Relaxed structures from a DFT study of atomic Si adsorbed on Ni/Si-terminated NiSi(010) (axes b < a < c)

They can include metastable forms and reference structures, such as a clean host or a free molecule. Learned potentials proposed many of the starting structures, and made any amorphous part.

A slab (Ni40Si41), relaxed in rev-vdW-DF2 with the first 32 atoms held:
81
Lattice="11.2008 0 0 -5.6004 10.3126 0 0 0 20" pbc="T T F"
Ni 1.742 0.04 6
Ni 7.342 0.04 6
Si -0.473 0.931 6
Si 5.128 0.931 6
Ni 1.058 2.618 6
Ni 6.659 2.618 6
Si 3.273 3.509 6
Si 8.873 3.509 6
Ni 1.742 5.196 6
Ni 7.343 5.196 6
Si -0.473 6.087 6
Si 5.128 6.087 6
Ni 1.058 7.774 6
Ni 6.659 7.774 6
Si -2.328 8.666 6
Si 3.273 8.666 6
Si 2.328 1.647 7.682
Si 7.928 1.647 7.682
Ni -1.058 2.538 7.682
Ni 4.542 2.538 7.682
Si 0.473 4.225 7.682
Si 6.073 4.225 7.682
Ni -1.742 5.117 7.682
Ni 3.858 5.117 7.682
Si -3.273 6.803 7.682
Si 2.328 6.803 7.682
Ni -1.058 7.695 7.682
Ni 4.542 7.695 7.682
Si 0.473 9.382 7.682
Si 6.073 9.382 7.682
Ni -1.742 10.273 7.682
Ni 3.858 10.273 7.682
Si -0.435 0.934 9.322
Si 8.861 3.525 9.338
Si -0.453 6.114 9.339
Si 5.138 6.091 9.343
Si 3.251 8.652 9.338
Ni 1.76 0.045 9.362
Ni 7.328 0.046 9.376
Si 5.111 0.945 9.381
Ni 1.069 2.639 9.353
Ni 6.648 2.625 9.364
Si 3.29 3.497 9.38
Ni 1.759 5.2 9.363
Ni 7.338 5.207 9.354
Ni 1.051 7.797 9.358
Ni 6.661 7.789 9.353
Si -2.311 8.69 9.372
Ni 3.879 10.254 10.94
Si 2.308 1.635 11.026
Si 7.999 1.663 10.997
Ni -1.045 2.544 10.967
Si 0.468 4.23 11.041
Si 6.061 4.208 11.046
Ni -1.713 5.15 10.981
Ni 3.88 5.119 11.034
Si -3.279 6.803 11.022
Si 2.328 6.799 11.035
Ni 4.52 7.669 11.018
Si 6.054 9.373 11.034
Ni 4.512 2.519 11.13
Ni -1.085 7.719 11.064
Si 0.474 9.376 11.081
Ni -1.713 10.287 11.113
Ni 7.488 0.063 12.536
Si -0.474 0.879 12.626
Ni 1.019 2.628 12.587
Ni 6.817 2.701 12.56
Ni 7.378 5.22 12.555
Ni 1.689 5.255 12.596
Ni 1.077 7.794 12.6
Ni 6.612 7.789 12.573
Ni 1.708 0.073 12.668
Si 5.44 0.934 12.736
Si 8.946 3.545 12.676
Si 3.185 3.62 12.748
Si 5.218 6.022 12.706
Si -0.448 6.068 12.706
Si -2.483 8.584 12.687
Si 3.248 8.59 12.694
Si 3.303 1.374 13.594

A slab (Ni40Si41), relaxed in rev-vdW-DF2 with the first 32 atoms held:
81
Lattice="11.2008 0 0 -5.6004 10.3126 0 0 0 20" pbc="T T F"
Ni 1.742 0.04 6
Ni 7.342 0.04 6
Si -0.473 0.931 6
Si 5.128 0.931 6
Ni 1.058 2.618 6
Ni 6.659 2.618 6
Si 3.273 3.509 6
Si 8.873 3.509 6
Ni 1.742 5.196 6
Ni 7.343 5.196 6
Si -0.473 6.087 6
Si 5.128 6.087 6
Ni 1.058 7.774 6
Ni 6.659 7.774 6
Si -2.328 8.666 6
Si 3.273 8.666 6
Si 2.328 1.647 7.682
Si 7.928 1.647 7.682
Ni -1.058 2.538 7.682
Ni 4.542 2.538 7.682
Si 0.473 4.225 7.682
Si 6.073 4.225 7.682
Ni -1.742 5.117 7.682
Ni 3.858 5.117 7.682
Si -3.273 6.803 7.682
Si 2.328 6.803 7.682
Ni -1.058 7.695 7.682
Ni 4.542 7.695 7.682
Si 0.473 9.382 7.682
Si 6.073 9.382 7.682
Ni -1.742 10.273 7.682
Ni 3.858 10.273 7.682
Si 5.164 0.946 9.319
Si 3.255 3.526 9.325
Ni 7.361 5.197 9.347
Si -0.456 6.095 9.339
Si 5.151 6.101 9.34
Si -2.36 8.66 9.333
Ni 1.713 0.046 9.373
Ni 7.357 0.051 9.359
Si -0.501 0.928 9.39
Ni 1.041 2.625 9.354
Ni 6.68 2.635 9.354
Si 8.884 3.497 9.365
Ni 1.744 5.211 9.352
Ni 1.07 7.792 9.369
Ni 6.652 7.789 9.362
Si 3.29 8.696 9.377
Ni -1.752 10.283 10.922
Si 2.367 1.687 10.998
Ni 4.544 2.56 10.965
Si 0.459 4.207 11.029
Si 6.089 4.222 11.034
Ni -1.726 5.117 11.006
Ni 3.898 5.127 10.997
Si -3.265 6.787 11.036
Si 2.367 6.809 11.022
Ni -1.082 7.684 11.001
Si 0.423 9.394 11.013
Si 7.916 1.613 11.078
Ni -1.072 2.529 11.081
Ni 4.534 7.692 11.052
Si 6.054 9.383 11.077
Ni 3.869 10.263 11.122
Ni 1.827 0.104 12.516
Ni 1.759 5.224 12.537
Ni 1.036 7.792 12.508
Ni 7.216 0.064 12.632
Si 5.1 0.909 12.615
Ni 6.62 2.641 12.597
Ni 1.149 2.691 12.578
Ni 7.349 5.219 12.595
Si -0.392 6.045 12.645
Ni 6.689 7.8 12.579
Si -2.38 8.652 12.638
Si -0.282 0.954 12.74
Si 3.284 3.52 12.673
Si 8.783 3.49 12.67
Si 5.22 6.053 12.667
Si 3.183 8.532 12.797
Si 9.047 0.245 13.941
